Relaxed point defects in SnS2 (P63mc)

Each is one defect in a periodic cell, named by the atoms that it adds and removes. Nearby atoms may have rearranged, and its site needn't be the most stable one. Unless it was free, the lattice is the bulk crystal's, which may come from another functional.

Co in place of one Sn atom (CoS36Sn17, atomic moments summing to 0.8 μB), loosely relaxed in r2SCAN+rVV10:
54
Lattice="10.9826 0 0 5.4913 9.5112 0 0 0 11.9437" pbc="T T T"
Sn 7.339 2.125 0.004
Sn 10.976 8.451 0.003
Sn 14.663 8.463 0.011
S 10.978 0.238 1.299
S 9.348 3.055 1.292
S 12.623 3.066 1.295
S 3.655 0.007 1.449
S 10.983 6.338 1.449
S 7.325 0.006 1.456
S 5.492 3.189 1.463
S 3.675 6.34 1.47
S 7.324 6.349 1.455
S 3.668 2.124 4.515
S 7.342 2.125 4.513
S 10.993 2.123 4.526
S 5.51 5.296 4.523
S 9.159 5.285 4.523
S 12.825 5.285 4.52
S 7.329 8.46 4.516
S 10.995 8.464 4.525
S 14.662 8.466 4.515
Sn 1.833 1.056 5.981
Sn 5.499 1.063 5.982
Sn 9.154 1.058 5.985
Sn 3.67 4.23 5.982
Sn 7.322 4.223 5.99
Sn 10.983 4.228 5.99
Sn 5.493 7.402 5.986
Sn 9.153 7.398 5.988
Sn 12.821 7.399 5.986
S 3.654 0 7.45
S 1.826 3.162 7.45
S 7.315 6.334 7.446
S 10.975 0.001 7.457
S 5.483 3.161 7.453
S 9.149 3.159 7.462
S 10.978 6.33 7.457
S 14.637 6.336 7.45
S 12.812 9.507 7.456
S 5.482 1.051 10.483
S 3.669 4.229 10.471
S 7.302 4.219 10.464
S 5.478 7.382 10.466
S 9.139 7.387 10.484
S 12.808 7.39 10.485
S 9.305 1.141 10.61
S 1.659 1.155 10.588
S 10.987 4.029 10.592
Co 10.976 2.107 11.813
Sn 3.633 2.128 11.937
Sn 9.152 5.249 11.932
Sn 5.497 5.289 11.925
Sn 12.815 5.26 11.942
Sn 7.289 8.476 11.934

Co in place of one Sn atom (CoS36Sn17, charge +2, atomic moments summing to 0.9 μB), relaxed in r2SCAN+rVV10:
54
Lattice="10.9826 0 0 5.4913 9.5112 0 0 0 11.9437" pbc="T T T"
Sn 7.292 1.994 0.002
Sn 14.523 8.487 0.002
Sn 5.479 5.28 0.054
S 12.67 3.092 1.239
S 10.874 6.267 1.357
S 7.387 6.376 1.351
S 9.033 9.454 1.368
S 5.524 3.151 1.486
S 14.632 6.387 1.483
S 12.655 9.423 1.514
S 10.539 0.701 1.581
S 9.53 2.443 1.576
S 3.682 2.132 4.537
S 7.382 2.127 4.528
S 5.525 5.306 4.528
S 9.197 5.297 4.54
S 12.832 5.298 4.546
S 7.348 8.49 4.539
S 11.001 8.46 4.526
S 14.685 8.504 4.528
S 11.033 2.151 4.595
Sn 1.857 1.076 6.031
Sn 5.518 1.068 5.974
Sn 9.183 1.076 6.033
Sn 3.689 4.245 5.995
Sn 7.352 4.243 5.984
Sn 11.002 4.243 6.041
Sn 5.518 7.419 5.986
Sn 9.166 7.409 5.994
Sn 12.842 7.417 5.984
S 5.517 3.175 7.439
S 3.681 6.36 7.447
S 3.679 0.014 7.459
S 7.333 0.006 7.456
S 1.858 3.186 7.503
S 9.153 3.185 7.487
S 7.328 6.346 7.458
S 11.003 6.351 7.466
S 5.512 9.508 7.485
S 9.206 7.431 10.195
S 5.47 1.036 10.43
S 12.782 7.387 10.431
S 7.342 4.143 10.535
S 3.714 4.251 10.457
S 5.433 7.452 10.535
S 1.618 1.132 10.607
S 9.281 1.126 10.575
S 10.941 4.004 10.585
Sn 9.159 5.425 11.642
Sn 7.447 8.378 11.655
Co 11.019 2.132 11.821
Sn 3.663 2.132 11.914
Sn 12.826 5.272 11.899
Sn 10.959 8.444 11.893

P in place of one S atom (PS35Sn18, charge -1), relaxed in r2SCAN+rVV10:
54
Lattice="10.9826 0 0 5.4913 9.5112 0 0 0 11.9437" pbc="T T T"
Sn 10.982 2.113 0.018
Sn 10.982 8.456 0.004
Sn 14.645 8.452 -0.001
S 3.664 0.007 1.466
S 7.331 0.008 1.467
S 1.845 3.179 1.47
S 5.497 3.174 1.465
S 9.15 3.18 1.47
S 3.665 6.347 1.462
S 7.328 6.347 1.459
S 10.989 6.346 1.462
S 5.499 9.508 1.469
P 10.987 2.114 4.437
S 3.703 2.141 4.503
S 7.301 2.141 4.504
S 5.505 5.29 4.549
S 9.131 5.308 4.51
S 12.859 5.305 4.506
S 7.335 8.421 4.508
S 14.656 8.419 4.504
S 10.995 8.46 4.5
Sn 1.783 1.086 5.933
Sn 9.206 1.083 5.933
Sn 10.988 4.169 5.934
Sn 5.496 1.069 5.953
Sn 3.658 4.222 6
Sn 7.335 4.221 6.002
Sn 5.496 7.407 6.001
Sn 9.148 7.391 5.96
Sn 12.828 7.391 5.956
S 3.639 0.009 7.396
S 7.333 0.002 7.397
S 10.983 6.31 7.398
S 1.862 3.184 7.482
S 5.487 3.157 7.457
S 9.116 3.181 7.483
S 7.323 6.336 7.458
S 14.636 6.338 7.457
S 5.487 9.466 7.484
S 5.485 1.045 10.476
S 1.82 1.053 10.484
S 9.149 1.05 10.486
S 3.656 4.219 10.474
S 7.311 4.218 10.474
S 10.977 4.212 10.483
S 5.484 7.38 10.479
S 9.149 7.39 10.479
S 12.802 7.39 10.481
Sn 3.662 2.113 11.941
Sn 7.319 2.114 11.941
Sn 5.49 5.28 11.941
Sn 9.15 5.279 11.938
Sn 12.814 5.28 11.94
Sn 7.319 8.453 11.939

P in place of one S atom (PS35Sn18, charge +1), relaxed in r2SCAN+rVV10:
54
Lattice="10.9826 0 0 5.4913 9.5112 0 0 0 11.9437" pbc="T T T"
Sn 7.266 2.07 0.008
Sn 14.579 8.411 0.014
Sn 9.065 5.231 0.076
Sn 7.242 8.394 0.07
Sn 10.896 8.39 0.052
Sn 10.862 2.031 0.409
S 5.356 3.116 1.435
S 14.543 6.231 1.445
S 7.224 6.281 1.503
S 10.946 6.295 1.521
S 9.104 9.501 1.506
S 12.737 9.465 1.464
S 8.913 3.169 1.61
S 5.378 9.291 1.609
S 12.379 2.911 2.292
P 11.238 2.271 3.934
S 3.921 2.213 4.358
S 5.589 5.348 4.445
S 9.171 5.403 4.374
S 13.013 5.471 4.361
S 7.43 8.424 4.368
S 7.448 2.108 4.518
S 11.089 8.522 4.484
S 14.697 8.579 4.513
Sn 1.94 1.163 5.611
Sn 11.122 4.279 5.619
Sn 3.762 4.297 5.882
Sn 7.424 4.29 5.902
Sn 5.587 7.47 5.897
Sn 9.234 7.453 5.901
Sn 5.534 1.113 5.952
Sn 12.879 7.417 5.954
Sn 9.064 1.012 6.13
S 1.904 3.218 7.212
S 0.124 0.135 7.267
S 3.619 0.099 7.294
S 9.322 3.22 7.271
S 11.04 6.267 7.297
S 5.584 3.233 7.384
S 3.76 6.399 7.387
S 7.402 6.4 7.371
S 12.786 9.497 7.513
S 5.474 0.948 10.424
S 12.725 7.405 10.433
S 3.51 4.134 10.536
S 7.272 4.167 10.477
S 9.073 7.336 10.534
S 5.418 7.365 10.483
S 9.184 1.062 10.605
S 1.69 1.1 10.702
S 10.965 4.065 10.717
Sn 3.734 1.957 11.839
Sn 5.432 5.236 11.911
Sn 12.72 5.405 11.871

P in place of one S atom (PS35Sn18, charge +3), relaxed in r2SCAN+rVV10:
54
Lattice="10.9826 0 0 5.4913 9.5112 0 0 0 11.9437" pbc="T T T"
Sn 3.637 2.165 0.041
Sn 9.099 5.205 0.031
Sn 10.925 8.394 0.046
Sn 7.195 8.198 0.194
S 9.217 3.02 1.431
S 14.633 6.405 1.416
S 12.863 9.458 1.438
S 5.48 3.171 1.482
S 12.747 3.23 1.452
S 10.948 6.294 1.471
S 7.27 6.047 1.553
S 3.946 0.253 1.818
P 1.903 0.104 2.364
S 7.336 8.531 4.161
S 7.303 2.142 4.424
S 10.956 2.144 4.449
S 9.149 5.3 4.43
S 11.015 8.474 4.445
S 3.635 2.193 4.47
S 5.424 5.344 4.49
S 12.81 5.318 4.533
S 14.639 8.466 4.478
Sn 1.798 1.147 5.913
Sn 5.476 1.101 5.902
Sn 9.111 1.091 5.915
Sn 10.954 4.24 5.945
Sn 7.282 4.25 5.882
Sn 9.247 7.375 5.881
Sn 3.623 4.238 6.001
Sn 5.301 7.353 6.025
Sn 12.779 7.431 5.975
S 7.301 6.45 7.267
S 5.497 9.508 7.331
S 9.085 9.491 7.287
S 7.28 0.039 7.401
S 5.476 3.186 7.404
S 9.094 3.196 7.374
S 12.754 3.17 7.441
S 10.936 6.351 7.424
S 14.558 6.344 7.503
S 3.608 4.185 10.439
S 7.3 4.163 10.449
S 10.917 4.298 10.375
S 12.637 7.33 10.367
S 5.398 0.99 10.544
S 9.178 0.975 10.485
S 5.458 7.393 10.542
S 9.002 7.425 10.63
S 1.776 0.915 10.715
Sn 10.981 2.286 11.747
Sn 14.408 8.321 11.723
Sn 7.281 2.077 11.937
Sn 5.447 5.184 11.926
Sn 12.788 5.274 11.922

P in place of one S atom (PS35Sn18, atomic moments summing to 0.6 μB), relaxed in r2SCAN+rVV10:
54
Lattice="10.9826 0 0 5.4913 9.5112 0 0 0 11.9437" pbc="T T T"
Sn 3.665 2.117 0.005
Sn 7.326 2.112 0.013
Sn 5.494 5.286 0.003
Sn 9.143 5.286 0.017
Sn 12.82 5.279 0.022
Sn 10.98 8.465 0.025
Sn 10.992 2.159 0.059
Sn 7.351 8.442 0.054
Sn 14.595 8.423 0.058
P 10.983 0.005 1.445
S 3.703 0.023 1.492
S 7.29 0.016 1.501
S 1.866 3.208 1.496
S 5.501 3.181 1.464
S 9.134 3.211 1.489
S 3.657 6.307 1.496
S 7.338 6.31 1.489
S 10.988 6.348 1.475
S 3.672 2.122 4.484
S 7.33 2.123 4.482
S 10.99 2.114 4.466
S 5.503 5.29 4.484
S 9.16 5.292 4.487
S 12.821 5.293 4.488
S 7.322 8.467 4.464
S 10.991 8.463 4.489
S 14.657 8.466 4.469
Sn 1.831 1.06 5.937
Sn 5.495 1.064 5.95
Sn 9.153 1.06 5.939
Sn 3.666 4.229 5.948
Sn 10.984 4.232 5.945
Sn 5.492 7.401 5.938
Sn 9.156 7.399 5.944
Sn 12.813 7.4 5.948
Sn 7.321 4.227 5.951
S 5.484 3.168 7.421
S 9.151 3.163 7.409
S 12.803 3.165 7.406
S 7.314 6.343 7.406
S 10.976 6.337 7.415
S 14.639 6.342 7.408
S 9.142 9.507 7.404
S 12.813 9.507 7.41
S 16.468 9.509 7.404
S 5.49 1.046 10.486
S 9.15 1.044 10.523
S 1.833 1.059 10.512
S 3.654 4.224 10.483
S 7.319 4.218 10.483
S 10.978 4.218 10.505
S 5.476 7.39 10.511
S 9.143 7.4 10.504
S 12.804 7.389 10.503

P in place of one S atom (PS35Sn18, charge +2, atomic moments summing to 0.5 μB), loosely relaxed in r2SCAN+rVV10:
54
Lattice="10.9826 0 0 5.4913 9.5112 0 0 0 11.9437" pbc="T T T"
Sn 9.168 5.244 0.016
Sn 12.857 5.223 0.022
Sn 10.989 8.406 0.012
Sn 3.71 2.055 0.062
Sn 5.533 5.213 0.058
Sn 7.384 8.374 0.446
S 9.261 3.038 1.418
S 12.964 9.434 1.415
S 1.83 3.115 1.479
S 5.553 3.114 1.489
S 3.691 6.343 1.47
S 11.045 6.287 1.46
S 3.893 0.015 1.609
S 7.411 6.089 1.607
P 5.906 9.265 2.464
S 7.104 8.64 4.045
S 3.645 2.193 4.428
S 7.297 2.173 4.421
S 10.911 2.259 4.438
S 5.455 5.342 4.431
S 14.54 8.522 4.438
S 9.154 5.398 4.511
S 12.782 5.352 4.531
S 10.931 8.46 4.52
Sn 1.763 1.189 5.83
Sn 5.379 7.449 5.843
Sn 5.461 1.123 5.898
Sn 9.087 1.139 5.909
Sn 3.639 4.28 5.944
Sn 7.284 4.283 5.891
Sn 10.957 4.27 5.985
Sn 12.801 7.455 5.99
Sn 9.291 7.356 6.111
S 3.535 0.04 7.296
S 10.964 0.044 7.279
S 7.254 6.473 7.298
S 7.267 0.069 7.406
S 5.463 3.217 7.384
S 9.083 3.229 7.403
S 12.789 3.179 7.41
S 14.645 6.397 7.416
S 11.008 6.344 7.529
S 10.995 4.261 10.402
S 12.751 7.29 10.394
S 5.496 0.989 10.476
S 9.232 0.965 10.476
S 3.675 4.162 10.513
S 7.343 4.176 10.482
S 9.051 7.41 10.624
S 1.81 0.892 10.687
S 5.58 7.409 10.668
Sn 14.52 8.289 11.747
Sn 11.03 2.247 11.767
Sn 7.35 2.055 11.915

N in place of one S atom (NS35Sn18, charge +1), loosely relaxed in r2SCAN+rVV10:
54
Lattice="10.9826 0 0 5.4913 9.5112 0 0 0 11.9437" pbc="T T T"
S 5.473 3.148 1.418
S 9.15 3.14 1.432
S 12.783 3.152 1.432
S 7.314 6.335 1.433
S 10.958 6.326 1.424
S 14.625 6.331 1.412
S 9.137 9.492 1.418
S 12.792 9.498 1.402
S 16.448 9.51 1.435
S 5.47 5.274 4.435
S 9.14 5.277 4.369
S 7.297 8.456 4.366
S 7.376 2.045 4.485
S 3.646 2.138 4.483
S 12.816 5.268 4.487
S 10.967 8.447 4.504
S 14.604 8.545 4.476
Sn 1.888 0.94 5.867
Sn 5.449 1.079 5.943
Sn 7.313 4.216 5.881
Sn 10.902 4.346 5.874
Sn 5.464 7.403 5.873
Sn 9.126 7.393 5.915
Sn 12.813 7.363 5.941
Sn 3.72 4.269 5.994
Sn 8.954 0.947 6.17
N 11.964 2.686 6.638
S 9.118 3.172 7.333
S 7.316 6.351 7.342
S 16.453 9.486 7.326
S 3.588 0.017 7.407
S 5.58 3.179 7.4
S 10.96 6.284 7.405
S 14.689 6.421 7.403
S 12.67 9.438 7.507
S 2.133 3.344 7.668
S 1.795 1.027 10.43
S 5.455 1.036 10.442
S 9.121 1.03 10.422
S 7.299 4.205 10.431
S 10.946 4.193 10.438
S 5.469 7.37 10.434
S 12.791 7.359 10.434
S 3.643 4.208 10.457
S 9.113 7.365 10.451
Sn 3.625 2.088 11.905
Sn 7.304 2.099 11.894
Sn 10.959 2.087 11.891
Sn 5.484 5.268 11.911
Sn 9.128 5.252 11.91
Sn 12.779 5.26 11.905
Sn 7.288 8.441 11.908
Sn 10.96 8.428 11.892
Sn 14.625 8.437 11.892

N in place of one S atom (NS35Sn18, charge +3), loosely relaxed in r2SCAN+rVV10:
54
Lattice="10.9826 0 0 5.4913 9.5112 0 0 0 11.9437" pbc="T T T"
Sn 5.495 5.266 0.03
S 12.746 3.117 1.424
S 9.206 3.165 1.388
S 7.326 6.424 1.426
S 10.964 6.355 1.404
S 14.642 6.41 1.439
S 9.103 9.481 1.413
S 12.87 9.5 1.403
S 5.488 3.159 1.485
S 10.628 1.044 3.594
S 14.998 8.887 4.235
S 9.172 5.183 4.444
S 5.514 5.253 4.379
S 12.783 5.253 4.42
S 7.476 8.465 4.426
S 3.656 2.069 4.45
S 11.091 8.397 4.49
S 7.455 2.044 4.582
N 11.013 1.842 5.012
Sn 10.968 4.056 5.834
Sn 3.659 4.197 5.826
Sn 5.582 7.407 5.76
Sn 5.504 1.042 5.933
Sn 7.304 4.197 5.923
Sn 9.158 7.343 5.937
Sn 1.846 1.02 6.012
Sn 12.627 7.241 6.081
Sn 9.187 1.067 6.29
S 14.66 6.39 7.21
S 7.268 6.319 7.345
S 5.446 3.171 7.368
S 12.792 3.174 7.358
S 10.89 6.181 7.427
S 9.183 9.469 7.41
S 9.146 3.216 7.503
S 5.539 9.345 7.475
S 12.785 9.409 7.457
S 10.979 4.319 10.339
S 9.208 7.342 10.328
S 12.748 7.337 10.346
S 1.772 1.017 10.479
S 9.196 1.016 10.494
S 5.48 1.05 10.454
S 3.644 4.228 10.491
S 7.293 4.23 10.45
S 5.481 7.437 10.517
Sn 10.982 2.321 11.71
Sn 14.462 8.345 11.744
Sn 7.497 8.354 11.731
Sn 3.67 2.111 11.943
Sn 7.3 2.134 11.926
Sn 9.13 5.284 11.894
Sn 12.804 5.282 11.933
Sn 10.98 8.456 11.891

N in place of one S atom (NS35Sn18, atomic moments summing to 0.7 μB), relaxed in r2SCAN+rVV10:
54
Lattice="10.9826 0 0 5.4913 9.5112 0 0 0 11.9437" pbc="T T T"
Sn 5.491 5.282 0.009
S 3.671 0.006 1.457
S 7.325 0.004 1.459
S 10.99 0.022 1.457
S 5.498 3.172 1.465
S 9.174 3.168 1.458
S 12.808 3.168 1.456
S 7.333 6.349 1.467
S 14.647 6.348 1.465
S 10.991 6.351 1.457
S 3.628 2.129 4.494
S 7.378 2.125 4.492
S 12.812 5.242 4.497
S 5.508 5.293 4.503
S 9.179 5.251 4.505
S 7.311 8.486 4.498
S 10.993 8.455 4.468
S 14.683 8.489 4.493
N 10.993 2.115 5.205
Sn 5.496 1.052 5.933
Sn 12.814 7.396 5.937
Sn 1.793 1.08 5.976
Sn 9.201 1.08 5.972
Sn 3.667 4.228 5.971
Sn 7.33 4.225 5.969
Sn 10.99 4.175 5.988
Sn 5.499 7.404 5.968
Sn 9.162 7.399 5.952
S 3.66 -0.001 7.405
S 5.491 3.151 7.413
S 7.328 6.339 7.42
S 10.984 6.333 7.411
S 14.633 6.345 7.414
S 12.809 9.504 7.396
S 1.861 3.178 7.468
S 9.122 3.175 7.469
S 5.488 9.479 7.466
S 1.83 1.04 10.468
S 9.137 1.042 10.469
S 5.485 1.051 10.471
S 3.655 4.221 10.482
S 7.313 4.219 10.486
S 10.974 4.226 10.467
S 5.485 7.385 10.485
S 9.144 7.386 10.473
S 12.808 7.386 10.473
Sn 3.661 2.111 11.937
Sn 7.321 2.11 11.941
Sn 10.982 2.112 11.913
Sn 9.154 5.284 11.942
Sn 12.811 5.282 11.939
Sn 7.324 8.452 11.942
Sn 10.983 8.454 11.929
Sn 14.641 8.453 11.941

N in place of one S atom (NS35Sn18, charge +2, atomic moments summing to 0.7 μB), loosely relaxed in r2SCAN+rVV10:
54
Lattice="10.9826 0 0 5.4913 9.5112 0 0 0 11.9437" pbc="T T T"
S 9.137 3.15 1.423
S 5.475 3.156 1.42
S 12.788 3.157 1.42
S 7.311 6.336 1.428
S 10.966 6.334 1.421
S 14.625 6.333 1.42
S 9.14 9.503 1.419
S 12.788 9.498 1.41
S 16.449 9.509 1.416
S 5.503 5.294 4.352
S 9.161 5.256 4.393
S 7.298 8.475 4.38
S 7.358 2.042 4.455
S 3.614 2.13 4.497
S 12.781 5.2 4.529
S 10.96 8.437 4.493
S 14.592 8.502 4.46
Sn 7.306 4.211 5.843
Sn 5.464 7.396 5.848
Sn 1.902 0.909 5.939
Sn 5.452 1.054 5.939
Sn 3.787 4.282 5.873
Sn 9.129 7.393 5.92
Sn 12.788 7.351 5.944
Sn 10.86 4.366 5.993
Sn 8.927 0.927 6.121
N 12.125 2.774 6.691
S 9.09 3.138 7.336
S 7.302 6.34 7.318
S 16.421 9.501 7.317
S 3.614 0.007 7.447
S 5.544 3.184 7.365
S 3.686 6.358 7.37
S 10.948 6.318 7.465
S 12.68 9.431 7.503
S 2.184 3.4 7.778
S 1.792 1.038 10.43
S 5.451 1.037 10.428
S 9.117 1.029 10.426
S 3.636 4.205 10.449
S 7.295 4.206 10.438
S 10.949 4.199 10.434
S 5.467 7.376 10.44
S 9.116 7.368 10.44
S 12.78 7.361 10.426
Sn 3.633 2.091 11.901
Sn 7.294 2.092 11.894
Sn 10.953 2.097 11.89
Sn 5.478 5.272 11.912
Sn 9.131 5.263 11.906
Sn 12.783 5.268 11.903
Sn 7.3 8.442 11.903
Sn 10.959 8.437 11.889
Sn 14.61 8.436 11.892

N in place of one S atom (NS35Sn18, charge -1), relaxed in r2SCAN+rVV10:
54
Lattice="10.9826 0 0 5.4913 9.5112 0 0 0 11.9437" pbc="T T T"
Sn 5.491 5.281 0.012
S 3.669 0.005 1.456
S 7.324 0.004 1.459
S 10.99 0.015 1.459
S 1.83 3.17 1.458
S 5.498 3.169 1.467
S 9.166 3.171 1.46
S 7.333 6.349 1.466
S 10.989 6.349 1.456
S 14.645 6.35 1.467
S 3.637 2.137 4.487
S 7.371 2.131 4.494
S 5.506 5.292 4.516
S 9.165 5.256 4.5
S 12.825 5.251 4.489
S 7.305 8.477 4.501
S 10.993 8.457 4.457
S 14.685 8.483 4.492
N 10.993 2.118 5.085
Sn 1.693 1.14 5.93
Sn 5.492 1.056 5.927
Sn 9.303 1.138 5.931
Sn 10.989 4.065 5.928
Sn 9.16 7.399 5.944
Sn 12.816 7.396 5.93
Sn 3.656 4.221 5.972
Sn 7.337 4.22 5.975
Sn 5.495 7.411 5.975
S 3.626 0.018 7.363
S 7.333 0.004 7.358
S 5.489 3.158 7.413
S 7.327 6.34 7.419
S 10.985 6.293 7.364
S 14.636 6.339 7.414
S 1.893 3.201 7.49
S 9.084 3.193 7.492
S 5.485 9.432 7.496
S 1.827 1.044 10.469
S 9.14 1.043 10.471
S 5.485 1.05 10.469
S 3.659 4.224 10.481
S 7.31 4.221 10.483
S 10.975 4.223 10.469
S 5.484 7.38 10.485
S 9.145 7.387 10.47
S 12.808 7.386 10.471
Sn 3.66 2.112 11.936
Sn 7.322 2.111 11.94
Sn 10.982 2.112 11.926
Sn 9.152 5.281 11.939
Sn 12.812 5.281 11.939
Sn 7.321 8.452 11.939
Sn 10.982 8.453 11.929
Sn 14.643 8.453 11.941

Cl in place of one S atom (ClS35Sn18, charge +1), relaxed in r2SCAN+rVV10:
54
Lattice="10.9826 0 0 5.4913 9.5112 0 0 0 11.9437" pbc="T T T"
Sn 3.667 2.118 0.018
Sn 7.313 2.119 0.021
Sn 5.487 5.275 0.022
S 10.988 6.35 1.446
Cl 0.017 0.011 1.538
S 5.495 3.176 1.494
S 9.189 3.161 1.457
S 12.787 3.168 1.452
S 7.329 6.38 1.459
S 14.641 6.381 1.457
S 9.136 9.501 1.459
S 12.843 9.498 1.453
S 3.668 2.121 4.514
S 7.336 2.121 4.512
S 10.993 2.121 4.514
S 5.501 5.297 4.512
S 9.161 5.29 4.513
S 12.826 5.292 4.51
S 7.332 8.464 4.515
S 10.993 8.465 4.511
S 14.656 8.463 4.512
Sn 1.831 1.059 5.978
Sn 5.496 1.061 5.975
Sn 9.157 1.058 5.978
Sn 3.664 4.231 5.975
Sn 7.323 4.23 5.975
Sn 10.987 4.229 5.975
Sn 5.495 7.403 5.978
Sn 9.155 7.401 5.975
Sn 12.817 7.401 5.973
S 5.486 3.168 7.439
S 9.148 3.166 7.439
S 12.809 3.166 7.443
S 7.317 6.338 7.44
S 10.979 6.338 7.435
S 14.64 6.339 7.44
S 9.147 9.51 7.44
S 12.81 9.508 7.441
S 16.469 9.508 7.444
S 10.971 4.264 10.42
S 9.172 7.369 10.425
S 12.773 7.373 10.417
S 1.792 1.034 10.508
S 9.178 1.032 10.512
S 5.484 1.054 10.487
S 3.655 4.218 10.487
S 7.311 4.219 10.492
S 5.488 7.427 10.517
Sn 10.983 2.222 11.856
Sn 9.15 5.285 11.937
Sn 12.81 5.286 11.928
Sn 7.409 8.409 11.87
Sn 14.544 8.398 11.855
Sn 10.978 8.454 11.929

Cl in place of one S atom (ClS35Sn18, charge -1), relaxed in r2SCAN+rVV10:
54
Lattice="10.9826 0 0 5.4913 9.5112 0 0 0 11.9437" pbc="T T T"
Sn 3.644 2.101 0
Sn 9.135 5.269 0.009
Sn 12.795 5.268 0.006
Sn 10.967 8.434 0.004
S 16.463 9.5 1.448
S 5.476 3.172 1.462
S 9.145 3.164 1.467
S 12.797 3.156 1.469
S 7.307 6.341 1.459
S 10.969 6.325 1.479
S 14.626 6.346 1.452
S 9.136 9.498 1.461
S 12.801 9.508 1.454
Cl 10.978 1.965 4.385
S 3.685 2.12 4.521
S 7.35 2.093 4.529
S 5.505 5.294 4.518
S 9.046 5.341 4.463
S 12.923 5.35 4.481
S 7.329 8.465 4.535
S 11.015 8.476 4.519
S 14.651 8.5 4.554
Sn 5.495 1.059 5.989
Sn 3.677 4.243 5.976
Sn 7.324 4.239 5.979
Sn 10.988 4.317 5.995
Sn 5.497 7.402 6
Sn 9.156 7.387 5.979
Sn 12.818 7.389 5.986
Sn 1.925 1.02 6.077
Sn 9.054 1.02 6.102
S 1.89 3.16 7.442
S 5.49 3.169 7.445
S 10.954 0.043 7.461
S 9.085 3.136 7.462
S 7.308 6.341 7.472
S 14.646 6.349 7.465
S 10.997 6.415 7.486
S 9.201 9.487 7.504
S 12.764 9.475 7.508
S 5.484 7.375 10.439
S 1.806 1.029 10.476
S 5.456 1.028 10.473
S 9.135 1.032 10.458
S 3.617 4.199 10.463
S 7.319 4.204 10.46
S 10.958 4.197 10.486
S 9.135 7.362 10.478
S 12.77 7.358 10.465
Sn 7.301 2.101 11.931
Sn 10.961 2.096 11.939
Sn 5.471 5.274 11.918
Sn 7.302 8.434 11.928
Sn 14.626 8.432 11.91

Cl in place of one S atom (ClS35Sn18, atomic moments summing to 0.6 μB), relaxed in r2SCAN+rVV10:
54
Lattice="10.9826 0 0 5.4913 9.5112 0 0 0 11.9437" pbc="T T T"
Sn 3.673 2.098 0.008
Sn 7.317 2.097 0.015
Sn 5.492 5.258 0.021
S 10.995 6.323 1.449
S 1.821 3.138 1.456
S 5.483 3.14 1.493
S 9.189 3.15 1.469
S 14.624 6.327 1.473
S 7.345 6.358 1.469
S 9.137 9.477 1.454
S 12.812 9.466 1.465
Cl 0.036 0.011 1.551
S 3.677 2.141 4.498
S 7.345 2.139 4.503
S 10.998 2.134 4.499
S 5.513 5.314 4.504
S 9.166 5.304 4.496
S 12.834 5.311 4.495
S 7.335 8.478 4.497
S 11.001 8.486 4.497
S 14.666 8.485 4.502
Sn 1.839 1.078 5.964
Sn 5.502 1.08 5.965
Sn 9.164 1.079 5.971
Sn 3.671 4.249 5.963
Sn 7.332 4.247 5.968
Sn 10.993 4.248 5.96
Sn 5.502 7.423 5.969
Sn 9.16 7.421 5.958
Sn 12.825 7.42 5.96
S 3.661 0.024 7.429
S 7.327 0.021 7.432
S 10.985 0.02 7.436
S 5.494 3.191 7.432
S 9.156 3.19 7.434
S 12.815 3.193 7.429
S 7.324 6.36 7.43
S 10.985 6.365 7.42
S 14.65 6.362 7.431
S 10.978 4.245 10.425
S 9.192 7.346 10.414
S 12.764 7.35 10.423
S 1.801 1.022 10.501
S 5.475 1.028 10.475
S 9.19 1.031 10.498
S 3.644 4.194 10.478
S 7.327 4.208 10.48
S 5.506 7.411 10.496
Sn 7.421 8.379 11.849
Sn 10.982 2.196 11.868
Sn 9.15 5.262 11.942
Sn 12.816 5.261 11.933
Sn 10.981 8.435 11.932
Sn 14.55 8.38 11.867

Bi in place of one Sn atom (BiS36Sn17, charge -1), relaxed in r2SCAN+rVV10:
54
Lattice="10.9826 0 0 5.4913 9.5112 0 0 0 11.9437" pbc="T T T"
Sn 3.656 2.111 0.007
Sn 7.315 2.111 0.006
Bi 10.976 2.109 0.02
Sn 9.143 5.282 0.006
Sn 12.81 5.286 0.01
Sn 7.313 8.456 0.008
Sn 10.977 8.451 0.034
Sn 14.638 8.452 0.006
S 7.324 6.35 1.45
S 3.668 0.008 1.492
S 7.315 0.001 1.49
S 5.491 3.175 1.453
S 1.987 3.264 1.538
S 8.981 3.261 1.541
S 3.666 6.345 1.452
S 10.986 6.345 1.495
S 5.481 9.322 1.548
S 3.674 2.12 4.498
S 7.339 2.122 4.498
S 10.998 2.12 4.504
S 5.508 5.294 4.499
S 9.166 5.29 4.503
S 12.825 5.288 4.501
S 7.335 8.463 4.504
S 10.997 8.457 4.486
S 14.657 8.466 4.503
Sn 1.839 1.059 5.97
Sn 5.498 1.057 5.951
Sn 9.157 1.061 5.97
Sn 3.669 4.231 5.961
Sn 7.329 4.228 5.964
Sn 10.988 4.229 5.97
Sn 5.496 7.401 5.967
Sn 9.162 7.402 5.957
Sn 12.818 7.402 5.957
S 1.831 3.169 7.433
S 5.49 3.168 7.424
S 9.151 3.168 7.439
S 7.323 6.339 7.427
S 10.983 6.345 7.424
S 14.64 6.339 7.429
S 5.49 9.509 7.436
S 9.16 9.507 7.423
S 12.804 9.509 7.422
S 1.972 0.969 10.42
S 8.995 0.966 10.426
S 10.978 4.395 10.424
S 5.48 1.045 10.504
S 3.653 4.219 10.468
S 7.303 4.214 10.463
S 5.475 7.383 10.465
S 9.138 7.39 10.508
S 12.8 7.39 10.503
Sn 5.486 5.279 11.922
